Relaxed structures from a DFT study of the 180° domain wall on (11-20) in wurtzite ZnSe

They can include metastable forms and reference structures, such as a clean host or a free molecule. Learned potentials proposed many of the starting structures, and made any amorphous part.

The unit cell (ZnSe), relaxed in r2SCAN+rVV10:
{"group": "P6_3mc", "cell": {"a": 3.862, "c": 6.669}, "sites": [["Se", "2b", "1/3", "2/3", 0.4322], ["Zn", "2b", "1/3", "2/3", 0.0678]]}

The unit cell (ZnSe), relaxed in LDA:
{"group": "P6_3mc", "cell": {"a": 3.811, "c": 6.586}, "sites": [["Se", "2b", "1/3", "2/3", 0.4321], ["Zn", "2b", "1/3", "2/3", 0.0679]]}

The unit cell (ZnSe), relaxed in HSE06:
{"group": "P6_3mc", "cell": {"a": 3.907, "c": 6.724}, "sites": [["Se", "2b", "1/3", "2/3", 0.4329], ["Zn", "2b", "1/3", "2/3", 0.0671]]}

The unit cell (ZnSe), relaxed in r2SCAN:
{"group": "P6_3mc", "cell": {"a": 3.88, "c": 6.691}, "sites": [["Se", "2b", "1/3", "2/3", 0.4326], ["Zn", "2b", "1/3", "2/3", 0.0674]]}

The unit cell (ZnSe), relaxed in PBEsol:
{"group": "P6_3mc", "cell": {"a": 3.857, "c": 6.658}, "sites": [["Se", "2b", "1/3", "2/3", 0.4324], ["Zn", "2b", "1/3", "2/3", 0.0676]]}
